Relaxed structures from a DFT study of these cases:
- (cyclopentadienyl)tris(dimethylamido)hafnium adsorbed on a full inhibitor layer of 1,2,4-triazole (bound by triazole → C2H3N3*; 3.8 per nm²) on bare Ru(0001)
- the reaction HfCp(NMe2)3 → C11H22HfN3* + H* (by C-H scission; HfCp(NMe2)3 = (cyclopentadienyl)tris(dimethylamido)hafnium) at a full inhibitor layer of 1,2,4-triazole (bound by triazole → C2H3N3*; 3.8 per nm²) on bare Ru(0001)
- the reaction [C2H2N3]H* + HfCp(NMe2)3 → [C2H2N3]Hf(C5H5)(NMe2)2* + HNMe2 (HfCp(NMe2)3 = (cyclopentadienyl)tris(dimethylamido)hafnium) at a full inhibitor layer of 1,2,4-triazole (bound by triazole → C2H3N3*; 3.8 per nm²) on bare Ru(0001)
- the reaction HfCp(NMe2)3 → Hf(C5H5)(NMe2)2* + NMe2* (HfCp(NMe2)3 = (cyclopentadienyl)tris(dimethylamido)hafnium) at a full inhibitor layer of 1,2,4-triazole (bound by triazole → C2H3N3*; 3.8 per nm²) on bare Ru(0001)
- (cyclopentadienyl)tris(dimethylamido)hafnium adsorbed on a full inhibitor layer of 1,2,4-triazole (bound by triazole → C2H3N3*; 3.8 per nm²), less one molecule per cell, on bare Ru(0001)
- the reaction [C2H2N3]H* + HfCp(NMe2)3 → [C2H2N3]Hf(C5H5)(NMe2)2* + HNMe2 (HfCp(NMe2)3 = (cyclopentadienyl)tris(dimethylamido)hafnium) at a full inhibitor layer of 1,2,4-triazole (bound by triazole → C2H3N3*; 3.8 per nm²), less one molecule per cell, on bare Ru(0001)
- the reaction HfCp(NMe2)3 → C11H22HfN3* + H* (by C-H scission; HfCp(NMe2)3 = (cyclopentadienyl)tris(dimethylamido)hafnium) at a full inhibitor layer of 1,2,4-triazole (bound by triazole → C2H3N3*; 3.8 per nm²), less one molecule per cell, on bare Ru(0001)
- the reaction HfCp(NMe2)3 → Hf(C5H5)(NMe2)2* + NMe2* (HfCp(NMe2)3 = (cyclopentadienyl)tris(dimethylamido)hafnium) at a full inhibitor layer of 1,2,4-triazole (bound by triazole → C2H3N3*; 3.8 per nm²), less one molecule per cell, on bare Ru(0001)

They can include metastable forms and reference structures, such as a clean host or a free molecule. Learned potentials proposed many of the starting structures, and made any amorphous part.

A slab (C21H38HfN18Ru100), relaxed in r2SCAN+rVV10 with the first 50 atoms held:
178
Lattice="13.485 0 0 -6.7425 11.6784 0 0 0 27.5" pbc="T T F"
Ru 0 1.557 6
Ru 2.697 1.557 6
Ru 5.394 1.557 6
Ru 8.091 1.557 6
Ru 10.788 1.557 6
Ru -1.349 3.893 6
Ru 1.348 3.893 6
Ru 4.045 3.893 6
Ru 6.742 3.893 6
Ru 9.439 3.893 6
Ru -2.697 6.229 6
Ru 0 6.229 6
Ru 2.697 6.229 6
Ru 5.394 6.229 6
Ru 8.091 6.229 6
Ru -4.046 8.564 6
Ru -1.349 8.564 6
Ru 1.348 8.564 6
Ru 4.045 8.564 6
Ru 6.742 8.564 6
Ru -5.394 10.9 6
Ru -2.697 10.9 6
Ru 0 10.9 6
Ru 2.697 10.9 6
Ru 5.394 10.9 6
Ru 1.348 0.779 8.126
Ru 4.045 0.779 8.126
Ru 6.742 0.779 8.126
Ru 9.439 0.779 8.126
Ru 12.136 0.779 8.126
Ru 0 3.114 8.126
Ru 2.697 3.114 8.126
Ru 5.394 3.114 8.126
Ru 8.091 3.114 8.126
Ru 10.788 3.114 8.126
Ru -1.349 5.45 8.126
Ru 1.348 5.45 8.126
Ru 4.045 5.45 8.126
Ru 6.742 5.45 8.126
Ru 9.439 5.45 8.126
Ru -2.697 7.786 8.126
Ru 0 7.786 8.126
Ru 2.697 7.786 8.126
Ru 5.394 7.786 8.126
Ru 8.091 7.786 8.126
Ru -4.046 10.121 8.126
Ru -1.349 10.121 8.126
Ru 1.348 10.121 8.126
Ru 4.045 10.121 8.126
Ru 6.742 10.121 8.126
Ru 5.4 1.552 10.25
Ru 6.74 3.893 10.241
Ru -2.686 6.231 10.233
Ru 0.003 6.22 10.237
Ru 5.388 6.237 10.236
Ru 8.085 6.24 10.235
Ru 4.053 8.54 10.243
Ru -4.046 8.554 10.24
Ru -1.359 8.567 10.24
Ru -2.696 10.901 10.229
Ru 0.001 10.903 10.246
Ru 2.688 10.913 10.246
Ru 5.397 10.92 10.247
Ru -0.017 1.553 10.262
Ru 2.686 1.561 10.254
Ru 8.081 1.557 10.26
Ru 10.777 1.567 10.284
Ru -1.364 3.872 10.266
Ru 1.347 3.891 10.256
Ru 4.029 3.895 10.252
Ru 9.446 3.88 10.256
Ru 2.701 6.245 10.262
Ru 1.366 8.565 10.258
Ru 6.732 8.566 10.253
Ru -5.389 10.894 10.252
Ru 6.753 5.441 12.249
Ru 9.436 5.46 12.248
Ru 1.333 0.721 12.309
Ru 4.016 0.763 12.271
Ru 0.038 3.136 12.312
Ru 2.671 3.107 12.29
Ru 5.371 3.12 12.274
Ru 8.079 3.136 12.274
Ru -1.328 5.447 12.259
Ru 1.35 5.441 12.272
Ru 4.062 5.421 12.335
Ru 8.081 7.748 12.314
Ru -2.639 7.8 12.322
Ru -0.004 7.785 12.264
Ru -4.03 10.115 12.306
Ru -1.347 10.14 12.261
Ru 4.042 10.106 12.265
Ru 1.347 10.166 12.306
Ru 6.768 10.168 12.3
Ru 9.39 0.733 12.358
Ru 6.661 0.833 12.379
Ru 12.073 0.813 12.381
Ru 10.75 3.159 12.407
Ru 2.639 7.76 12.388
Ru 5.378 7.836 12.382
H -0.218 2.514 14.072
N -6.146 11.248 14.126
N 2.01 11.262 14.143
N 5.261 3.103 14.325
N 9.359 5.451 14.289
N 7.983 7.289 14.328
N 2.3 7.461 14.335
N -0.021 7.776 14.319
N -2.289 8.106 14.341
N 3.876 9.926 14.304
N -4.067 10.151 14.304
N 6.359 1.023 14.365
N 4.277 5.183 14.369
N 5.379 8.141 14.36
N 12.13 0.864 14.548
N 10.746 3.55 14.49
C 0.483 3.218 14.602
H 1.181 11.614 14.646
H 7.241 7.767 14.848
H -3.047 8.605 14.825
C 2.805 10.44 14.847
C -5.085 10.658 14.848
C 13.14 0.168 14.93
H 3.921 5.952 14.936
H 2.12 1.754 15.03
C 5.772 1.987 14.963
C 4.784 4.16 14.998
C 10.07 4.534 14.989
H -0.663 5.104 14.995
C 8.595 6.335 14.955
C 1.192 7.588 14.952
C -1.15 8.045 14.977
C 4.659 8.987 14.97
C 1.636 2.693 15.265
C 0.066 4.383 15.341
H 9.645 1.233 15.496
H 8.344 3.058 15.647
H 2.524 10.153 15.861
H -5.205 10.681 15.941
H 13.385 0.078 15.984
H 8.479 6.209 16.036
H 5.646 1.985 16.058
H 4.829 4.147 16.09
H 10.023 4.671 16.071
H 1.146 7.545 16.052
H -1.103 8.247 16.051
H 4.606 9.025 16.069
Hf 11.926 2.583 16.163
C 1.952 3.545 16.325
N 9.726 1.654 16.426
C 1.006 4.58 16.37
C 8.569 2.562 16.588
H -1.636 5.78 16.703
H 7.69 1.986 16.882
H 2.752 3.394 17.035
H 0.986 5.387 17.089
H 5.419 10.989 17.303
H 3.617 11.508 17.274
H 8.606 0.109 17.352
C 9.593 0.579 17.423
H 8.791 3.302 17.357
N 12.709 1.327 17.664
N -2.067 3.953 17.682
C -1.94 5.396 17.675
H -2.889 5.895 17.943
C 5.925 11.61 18.044
H 6.939 11.195 18.165
H 9.704 0.999 18.422
H -1.195 5.732 18.415
H 1.145 1.626 18.501
H 0.131 3.071 18.453
C 0.113 1.994 18.611
C 10.95 3.56 18.996
H 5.414 11.468 19.011
H 10.941 2.476 19.1
H 9.937 3.941 19.209
H -0.197 1.804 19.65
H -1.884 3.962 19.789

A slab (C19H31HfN17Ru100), relaxed in r2SCAN+rVV10 with the first 50 atoms held:
168
Lattice="13.485 0 0 -6.7425 11.6784 0 0 0 27.5" pbc="T T F"
Ru 0 1.557 6
Ru 2.697 1.557 6
Ru 5.394 1.557 6
Ru 8.091 1.557 6
Ru 10.788 1.557 6
Ru -1.349 3.893 6
Ru 1.348 3.893 6
Ru 4.045 3.893 6
Ru 6.742 3.893 6
Ru 9.439 3.893 6
Ru -2.697 6.229 6
Ru 0 6.229 6
Ru 2.697 6.229 6
Ru 5.394 6.229 6
Ru 8.091 6.229 6
Ru -4.046 8.564 6
Ru -1.349 8.564 6
Ru 1.348 8.564 6
Ru 4.045 8.564 6
Ru 6.742 8.564 6
Ru -5.394 10.9 6
Ru -2.697 10.9 6
Ru 0 10.9 6
Ru 2.697 10.9 6
Ru 5.394 10.9 6
Ru 1.348 0.779 8.126
Ru 4.045 0.779 8.126
Ru 6.742 0.779 8.126
Ru 9.439 0.779 8.126
Ru 12.136 0.779 8.126
Ru 0 3.114 8.126
Ru 2.697 3.114 8.126
Ru 5.394 3.114 8.126
Ru 8.091 3.114 8.126
Ru 10.788 3.114 8.126
Ru -1.349 5.45 8.126
Ru 1.348 5.45 8.126
Ru 4.045 5.45 8.126
Ru 6.742 5.45 8.126
Ru 9.439 5.45 8.126
Ru -2.697 7.786 8.126
Ru 0 7.786 8.126
Ru 2.697 7.786 8.126
Ru 5.394 7.786 8.126
Ru 8.091 7.786 8.126
Ru -4.046 10.121 8.126
Ru -1.349 10.121 8.126
Ru 1.348 10.121 8.126
Ru 4.045 10.121 8.126
Ru 6.742 10.121 8.126
Ru -0.008 1.556 10.248
Ru -1.351 3.882 10.245
Ru 4.029 3.899 10.238
Ru 6.725 3.891 10.244
Ru 9.454 3.899 10.24
Ru -2.677 6.24 10.223
Ru 0 6.214 10.23
Ru 2.698 6.241 10.242
Ru 5.381 6.236 10.242
Ru 8.091 6.239 10.243
Ru 4.046 8.547 10.231
Ru -4.043 8.555 10.245
Ru -1.363 8.566 10.239
Ru -5.397 10.896 10.243
Ru -2.697 10.901 10.242
Ru 5.394 10.916 10.238
Ru 2.684 1.555 10.255
Ru 5.393 1.552 10.255
Ru 8.077 1.56 10.279
Ru 10.772 1.569 10.255
Ru 1.342 3.886 10.254
Ru 1.364 8.57 10.252
Ru 6.744 8.561 10.259
Ru -0.008 10.9 10.253
Ru 2.682 10.917 10.251
Ru 9.486 5.435 12.247
Ru 1.327 0.746 12.325
Ru 9.407 0.733 12.343
Ru 4.005 0.77 12.281
Ru 12.102 0.839 12.338
Ru 0.011 3.127 12.289
Ru 2.651 3.092 12.268
Ru 5.339 3.112 12.278
Ru 8.105 3.17 12.289
Ru -1.325 5.435 12.276
Ru 1.335 5.417 12.265
Ru 4.029 5.407 12.331
Ru 6.736 5.476 12.309
Ru -2.643 7.799 12.34
Ru 0.011 7.772 12.256
Ru 5.344 7.857 12.344
Ru -4.083 10.114 12.305
Ru -1.378 10.079 12.32
Ru 4.03 10.104 12.26
Ru 1.356 10.169 12.316
Ru 6.751 10.177 12.297
Ru 6.653 0.832 12.384
Ru 10.783 3.122 12.374
Ru 2.647 7.748 12.376
Ru 8.107 7.724 12.352
N 8.759 4.698 14.042
N 7.444 6.632 14.066
N -2 8.802 14.127
N 2.043 11.298 14.137
N -6.234 11.236 14.152
N 5.203 3.081 14.334
N 2.355 7.414 14.335
N 0.08 7.894 14.307
N 5.357 8.165 14.334
N 3.897 9.963 14.303
N -4.223 10.075 14.309
N 12.173 1.014 14.417
N 6.469 1.104 14.361
N 10.44 3.131 14.399
N 4.078 5.085 14.371
C 7.638 5.376 14.468
H 6.628 7.117 14.529
H -2.81 9.263 14.608
H 8.006 0.057 14.652
H 1.422 2.264 14.742
C 9.33 3.706 14.776
H 0.612 4.82 14.818
C 13.027 0.19 14.898
H 3.621 5.816 14.921
C -0.964 8.448 14.879
C -5.231 10.584 14.873
C 2.887 10.568 14.873
C 5.85 2.036 14.976
C 4.593 4.069 15.006
C 1.264 7.591 14.962
C 4.683 9.032 14.967
H -2.423 5.66 15.105
H 7.054 4.966 15.293
C 1.032 2.777 15.615
H 8.847 3.483 15.729
C 0.601 4.129 15.653
Hf -1.509 2.781 15.929
H 2.705 10.435 15.941
H -0.97 8.65 15.953
H -5.363 10.562 15.963
H 6.32 11.667 15.977
H 5.814 2.062 16.076
H 4.533 4.006 16.096
H 1.198 7.504 16.057
H 4.676 9.087 16.064
H 9.521 1.507 16.234
C -2.632 5.708 16.181
H 9.883 6.223 16.301
H -1.874 6.383 16.624
N 10.871 4.405 16.799
C 0.87 2.238 16.905
C 0.209 4.421 16.979
H 1.116 1.229 17.202
C 9.872 1.295 17.248
H -0.17 5.367 17.334
N 11.307 1.502 17.37
H 9.609 0.252 17.469
C 0.364 3.256 17.749
H 9.303 1.925 17.95
C 10.668 4.544 18.218
H 9.711 5.044 18.441
C 11.789 0.891 18.584
H 4.8 11.497 18.607
H 12.868 0.988 18.678
H 10.671 3.573 18.713
H -2.032 5.163 18.698
H 0.114 3.159 18.795
H 11.329 1.338 19.48

A slab (C21H38HfN18Ru100), relaxed in r2SCAN+rVV10 with the first 50 atoms held:
178
Lattice="13.485 0 0 -6.7425 11.6784 0 0 0 27.5" pbc="T T F"
Ru 0 1.557 6
Ru 2.697 1.557 6
Ru 5.394 1.557 6
Ru 8.091 1.557 6
Ru 10.788 1.557 6
Ru -1.349 3.893 6
Ru 1.348 3.893 6
Ru 4.045 3.893 6
Ru 6.742 3.893 6
Ru 9.439 3.893 6
Ru -2.697 6.229 6
Ru 0 6.229 6
Ru 2.697 6.229 6
Ru 5.394 6.229 6
Ru 8.091 6.229 6
Ru -4.046 8.564 6
Ru -1.349 8.564 6
Ru 1.348 8.564 6
Ru 4.045 8.564 6
Ru 6.742 8.564 6
Ru -5.394 10.9 6
Ru -2.697 10.9 6
Ru 0 10.9 6
Ru 2.697 10.9 6
Ru 5.394 10.9 6
Ru 1.348 0.779 8.126
Ru 4.045 0.779 8.126
Ru 6.742 0.779 8.126
Ru 9.439 0.779 8.126
Ru 12.136 0.779 8.126
Ru 0 3.114 8.126
Ru 2.697 3.114 8.126
Ru 5.394 3.114 8.126
Ru 8.091 3.114 8.126
Ru 10.788 3.114 8.126
Ru -1.349 5.45 8.126
Ru 1.348 5.45 8.126
Ru 4.045 5.45 8.126
Ru 6.742 5.45 8.126
Ru 9.439 5.45 8.126
Ru -2.697 7.786 8.126
Ru 0 7.786 8.126
Ru 2.697 7.786 8.126
Ru 5.394 7.786 8.126
Ru 8.091 7.786 8.126
Ru -4.046 10.121 8.126
Ru -1.349 10.121 8.126
Ru 1.348 10.121 8.126
Ru 4.045 10.121 8.126
Ru 6.742 10.121 8.126
Ru 5.393 1.541 10.232
Ru 1.355 3.899 10.23
Ru 4.031 3.902 10.236
Ru 6.744 3.894 10.23
Ru -2.697 6.23 10.243
Ru 0.009 6.219 10.246
Ru 5.391 6.239 10.245
Ru 8.089 6.234 10.245
Ru 4.047 8.545 10.242
Ru -1.36 8.562 10.244
Ru -2.695 10.891 10.229
Ru 0.006 10.894 10.241
Ru 2.693 10.91 10.246
Ru -0.014 1.544 10.251
Ru 2.7 1.555 10.252
Ru 8.09 1.555 10.255
Ru 10.781 1.565 10.287
Ru -1.368 3.877 10.253
Ru 9.448 3.884 10.261
Ru 2.696 6.235 10.273
Ru -4.048 8.566 10.253
Ru 1.366 8.553 10.258
Ru 6.739 8.574 10.25
Ru -5.381 10.89 10.265
Ru 5.396 10.922 10.251
Ru 1.377 0.774 12.276
Ru 4.037 0.752 12.268
Ru 6.677 0.793 12.341
Ru -0.003 3.108 12.258
Ru 2.709 3.114 12.299
Ru 5.4 3.082 12.255
Ru 8.088 3.118 12.263
Ru 6.694 5.443 12.281
Ru -1.35 5.459 12.256
Ru 4.123 5.453 12.326
Ru 9.426 5.452 12.266
Ru 8.079 7.747 12.324
Ru -2.652 7.803 12.324
Ru -0.011 7.79 12.268
Ru -1.351 10.132 12.257
Ru 4.046 10.106 12.272
Ru 1.36 10.156 12.294
Ru 6.763 10.191 12.307
Ru 9.396 0.734 12.355
Ru 12.098 0.799 12.391
Ru 10.739 3.158 12.412
Ru 1.337 5.405 12.36
Ru 2.629 7.78 12.399
Ru 5.371 7.855 12.352
Ru -4.058 10.127 12.354
H -0.831 3.208 13.988
N 5.426 5.352 14.129
N 2.023 11.204 14.124
N 6.405 0.874 14.346
C 1.329 2.537 14.266
N 5.683 3.09 14.307
N 9.299 5.412 14.314
N -0.051 7.911 14.323
N -2.333 8.125 14.342
N 3.922 9.925 14.318
N -4.207 10.079 14.348
N 7.036 10.761 14.299
C 2.521 3.323 14.438
N 8.053 7.343 14.358
N 2.273 7.702 14.351
N 5.32 8.06 14.359
N 12.197 0.815 14.545
H 1.32 1.467 14.459
C 0.171 3.399 14.482
N 10.677 3.506 14.533
C 2.106 4.718 14.529
C 0.688 4.78 14.487
H 5.43 6.26 14.628
H 1.191 11.557 14.621
H 0.107 5.623 14.835
H -3.109 8.613 14.812
H 3.416 2.932 14.899
C 5.639 4.273 14.881
H 2.735 5.525 14.879
H 7.427 7.912 14.921
C 2.841 10.435 14.853
C 6.04 1.921 14.967
C 9.975 4.472 15.025
C 8.614 6.359 14.982
C 1.171 7.83 14.968
C -1.191 8.151 14.972
C 4.639 8.927 14.978
C -5.293 10.33 14.95
C 6.231 11.574 15.025
H 8.815 1.892 15.477
H 10.477 0.392 15.935
H 2.571 10.181 15.883
H 5.803 4.37 15.959
H -1.151 8.403 16.037
H -5.368 10.264 16.047
H 6.017 1.975 16.068
Hf 12.05 2.479 16.062
H 9.898 4.585 16.112
H 8.533 6.265 16.07
H 1.127 7.852 16.071
H 4.55 8.935 16.075
H 6.351 11.466 16.115
H 1.558 1.04 16.232
C 8.931 1.556 16.506
H 8.196 0.768 16.706
N 10.302 1.055 16.692
H -0.469 4.559 16.683
H -1.732 5.727 17.067
H 8.743 2.393 17.175
C 1.35 1.286 17.268
C -1.266 4.789 17.415
N 0.024 1.846 17.464
N 11.276 3.698 17.536
H 2.13 1.99 17.598
H 1.488 0.365 17.858
C 10.47 0.346 17.967
H 4.727 11.592 18.014
H 2.976 11.233 18.081
H 9.683 4.825 18.362
H -0.739 4.988 18.361
C 10.335 3.96 18.585
H 10.364 1.046 18.795
H 9.687 3.104 18.769
C -0.104 2.06 18.9
H -1.074 2.477 19.156
H 0.677 2.741 19.277
H 0.022 1.114 19.451
H 10.841 4.198 19.535
